Relaxed surfaces of AgSi2As3 (Cmc21)

Miller indices refer to the conventional cell with roughly a = 11.7 Å, b = 6.8 Å, c = 6.4 Å. A slab's termination, or an adsorbate's site, needn't be the most stable one. Unless it was free, the lattice is the bulk crystal's, which may come from another functional.

A (110) slab (4 Ag, 12 As and 8 Si atoms), relaxed in r2SCAN+rVV10 with the first 8 atoms held:
24
Lattice="6.5075 0 0 0 6.8391 0 0 0 24.3702" pbc="T T F"
As 5.81 5.699 11.061
Si 6.45 1.082 11.151
As 2.349 1.186 11.228
Ag 3.271 5.636 11.17
As 5.603 2.067 13.142
Si 3.196 2.17 13.219
Ag 0.018 4.456 13.2
As 2.556 4.392 13.309
As 5.54 5.255 7.094
As 2.666 1.015 7.318
Ag 0.209 0.588 7.77
Si 3.573 5.887 8.089
As 2.25 4.328 9.14
Si 6.38 4.543 9.129
Si 3.191 2.183 9.248
As 5.602 2.302 9.318
As 2.348 0.95 15.052
Si 6.445 1.069 15.123
Si 3.126 5.549 15.241
As 5.503 5.764 15.231
Si 0.319 4.205 16.281
Ag 3.463 2.665 16.601
As 5.919 2.237 17.052
As 2.286 4.836 17.276

A (010) slab (6 Ag, 18 As and 12 Si atoms), relaxed in r2SCAN+rVV10 with the first 12 atoms held:
36
Lattice="6.5075 0 0 0 11.8264 0 0 0 22.513" pbc="T T F"
Si 6.45 3.947 10.636
Si 6.45 7.88 10.636
Ag 0.018 0 10.712
As 2.349 3.818 10.65
As 2.349 8.008 10.65
As 2.556 0 10.839
As 5.81 5.913 11.674
Ag 3.271 5.913 11.801
Si 3.196 1.967 11.877
As 5.603 2.095 11.863
As 5.603 9.731 11.863
Si 3.196 9.86 11.877
As 2.439 2.16 6.964
As 2.439 9.667 6.964
As 2.857 5.913 7.22
Ag 0.408 5.913 7.815
Si 0.42 1.851 7.926
Si 0.42 9.976 7.926
As 5.62 0 8.031
Ag 3.036 0 8.33
As 5.634 3.773 8.429
Si 3.16 3.902 8.401
Si 3.16 7.925 8.401
As 5.634 8.053 8.429
Si 6.414 2.012 14.112
As 2.38 2.14 14.084
As 2.38 9.687 14.084
Si 6.414 9.815 14.112
Ag 6.29 5.913 14.183
As 2.367 5.913 14.482
Si 3.674 4.062 14.587
Si 3.674 7.764 14.587
Ag 3.661 0 14.698
As 6.111 0 15.293
As 5.693 3.753 15.549
As 5.693 8.073 15.549

A (310) slab (6 Ag, 18 As and 12 Si atoms), relaxed in r2SCAN+rVV10 with the first 12 atoms held:
36
Lattice="6.5075 0 0 0 11.8843 0 0 0 22.5606" pbc="T T F"
As 5.603 5.768 10.62
As 5.81 9.955 10.633
Si 3.196 1.854 10.73
Si 3.196 5.82 10.738
Ag 3.271 9.845 10.696
As 5.603 1.93 10.834
As 2.349 3.839 11.726
Si 6.45 3.915 11.83
Si 6.45 11.834 11.823
As 2.349 0.001 11.941
As 2.556 7.699 11.927
Ag 0.018 7.808 11.864
As 6.333 4.224 6.81
As 5.624 11.729 7.218
As 5.545 7.911 7.481
As 2.28 9.845 7.694
Ag 4.014 3.794 7.817
Ag 6.394 2.132 8.341
Si 3.624 11.691 8.306
Si 6.455 5.856 8.362
Si 6.493 9.909 8.38
As 2.483 1.819 8.511
As 2.421 5.966 8.511
Si 3.495 8.083 8.663
Si 0.242 9.571 13.897
As 5.737 3.95 14.049
As 5.674 11.688 14.049
Ag 3.14 3.637 14.22
Si 3.24 7.744 14.181
Si 3.201 11.797 14.198
Si 0.37 5.962 14.255
Ag 0.76 1.975 14.743
As 5.534 7.809 14.867
As 2.291 9.743 15.079
As 2.371 5.924 15.342
As 3.079 1.544 15.751
